Relaxed structures: GaAs0.4375Sb0.5625/AlSb on InAs(001)

Each layer is strained to the substrate's lattice, and an alloy is one quasirandom cell.

A superlattice of the two layers (Al24As9Ga24Sb39), relaxed in r2SCAN:
96
Lattice="8.6069 0 0 0 8.6069 0 0 0 35.9379" pbc="T T T"
Ga 4.312 4.275 0.634
Ga 8.597 4.306 0.59
Ga 0.081 0 0.683
Ga 4.209 0.03 0.721
As 2.126 0.024 2.108
Sb 2.132 4.291 2.096
Sb 6.468 0.015 2.158
Sb 6.475 4.285 2.156
Ga 2.139 6.555 3.481
Ga 2.071 2.067 3.559
Ga 6.562 2.144 3.716
Ga 6.455 6.458 3.652
As 0.07 2.133 5.048
Sb 4.259 2.135 5.077
Sb 0.055 6.469 5.081
Sb 4.237 6.471 5.08
Ga 0.11 0.113 6.5
Ga 0.12 4.186 6.479
Ga 4.186 0.004 6.611
Ga 4.174 4.297 6.584
Sb 6.485 0.031 7.945
Sb 6.483 4.273 7.95
As 2.114 0.028 7.97
As 2.113 4.27 7.964
Ga 2.135 2.15 9.337
Ga 2.058 6.451 9.255
Ga 6.587 6.472 9.41
Ga 6.46 2.134 9.498
As 0.046 2.141 10.736
As 4.252 2.133 10.731
As 0.066 6.468 10.74
Sb 4.274 6.462 10.747
Ga 0.041 4.298 12.023
Ga 0.112 0.011 12.094
Ga 4.278 4.177 12.122
Ga 4.184 0.115 12.186
Sb 6.483 0.033 13.545
As 2.114 0.044 13.586
Sb 2.123 4.279 13.608
Sb 6.496 4.263 13.553
Ga 6.456 6.458 15.008
Ga 2.142 6.569 14.96
Ga 2.038 2.059 15.071
Ga 6.586 2.139 15.124
Sb 4.298 2.129 16.505
Sb 0.01 6.474 16.514
Sb 4.288 6.48 16.506
As 0.019 2.126 16.554
Al 0.023 4.199 17.94
Al 8.604 0.098 17.985
Al 4.28 4.298 18.02
Al 4.31 0.007 18.069
Sb 6.477 4.287 19.514
Sb 2.13 0.016 19.568
Sb 6.48 0.017 19.575
Sb 2.129 4.285 19.559
Al 2.15 2.153 21.13
Al 6.455 2.168 21.116
Al 6.48 6.441 21.081
Al 2.128 6.452 21.094
Sb 4.307 6.451 22.621
Sb 4.306 2.156 22.667
Sb 8.603 2.157 22.672
Sb 8.604 6.451 22.667
Al 8.604 0 24.214
Al -0.001 4.305 24.22
Al 4.303 4.315 24.203
Al 4.305 8.596 24.197
Sb 2.155 4.307 25.76
Sb 6.451 4.307 25.761
Sb 2.155 8.605 25.759
Sb 6.451 8.605 25.76
Al 2.152 2.155 27.311
Al 6.454 2.153 27.309
Al 2.152 6.453 27.314
Al 6.453 6.455 27.312
Sb 4.305 2.158 28.861
Sb 8.604 2.157 28.866
Sb 4.304 6.451 28.862
Sb 8.604 6.451 28.861
Al 4.3 0.001 30.4
Al 4.313 4.305 30.422
Al 8.594 4.308 30.428
Al 0.002 8.603 30.407
Sb 6.45 8.602 31.946
Sb 2.154 4.31 31.959
Sb 6.45 4.31 32.003
Sb 2.156 8.602 31.955
Al 6.453 2.123 33.519
Al 2.149 2.152 33.495
Al 2.168 6.457 33.516
Al 6.44 6.486 33.54
Sb 0.008 2.129 35.049
Sb 0.011 6.481 35.049
Sb 4.289 2.129 35.052
Sb 4.292 6.478 35.108
